Relaxed crystal structures

MgMn2AlGe2 (P4/nmm), relaxed in r2SCAN:
{"group": "P4/nmm", "origin": 2, "cell": {"a": 3.958, "c": 12.566}, "sites": [["Mn", "4f", 0.75, 0.25, 0.2386], ["Al", "2c", 0.25, 0.25, 0.0931], ["Ge", "2c", 0.25, 0.25, 0.8933], ["Ge", "2c", 0.25, 0.25, 0.3682], ["Mg", "2c", 0.25, 0.25, 0.5858]]}

SrMn4Al2Ge4 (I4/mmm), relaxed in r2SCAN:
{"group": "I4/mmm", "cell": {"a": 4.132, "c": 23.172}, "sites": [["Sr", "2a", 0, 0, 0], ["Mn", "8g", 0, 0.5, 0.1248], ["Al", "4e", 0, 0, 0.3001], ["Ge", "4e", 0, 0, 0.1922], ["Ge", "4e", 0, 0, 0.4388]]}

Mn2AlGe (P4/mmm), relaxed in r2SCAN:
{"group": "P4/mmm", "cell": {"a": 2.799, "c": 7.426}, "sites": [["Mn", "2h", 0.5, 0.5, 0.253], ["Al", "1a", 0, 0, 0], ["Ge", "1b", 0, 0, 0.5]]}

SmMnGaAlGe (P4/nmm), relaxed in r2SCAN:
{"group": "P4/nmm", "origin": 2, "cell": {"a": 4.158, "c": 10.938}, "sites": [["Sm", "2c", 0.25, 0.25, 0.7492], ["Mn", "2a", 0.75, 0.25, 0], ["Al", "2b", 0.75, 0.25, 0.5], ["Ge", "2c", 0.25, 0.25, 0.1316], ["Ga", "2c", 0.25, 0.25, 0.36]]}

SmMnAlGe (Cmcm), relaxed in r2SCAN:
{"group": "Cmcm", "cell": {"a": 4.076, "b": 18.479, "c": 4.272}, "sites": [["Sm", "4c", 0, 0.1038, 0.25], ["Mn", "4c", 0, 0.7482, 0.25], ["Al", "4c", 0, 0.4664, 0.25], ["Ge", "4c", 0, 0.3309, 0.25]]}

ThMnAlGe (Cmcm), relaxed in r2SCAN:
{"group": "Cmcm", "cell": {"a": 4.168, "b": 18.538, "c": 4.258}, "sites": [["Th", "4c", 0, 0.102, 0.25], ["Mn", "4c", 0, 0.7489, 0.25], ["Al", "4c", 0, 0.4663, 0.25], ["Ge", "4c", 0, 0.3293, 0.25]]}
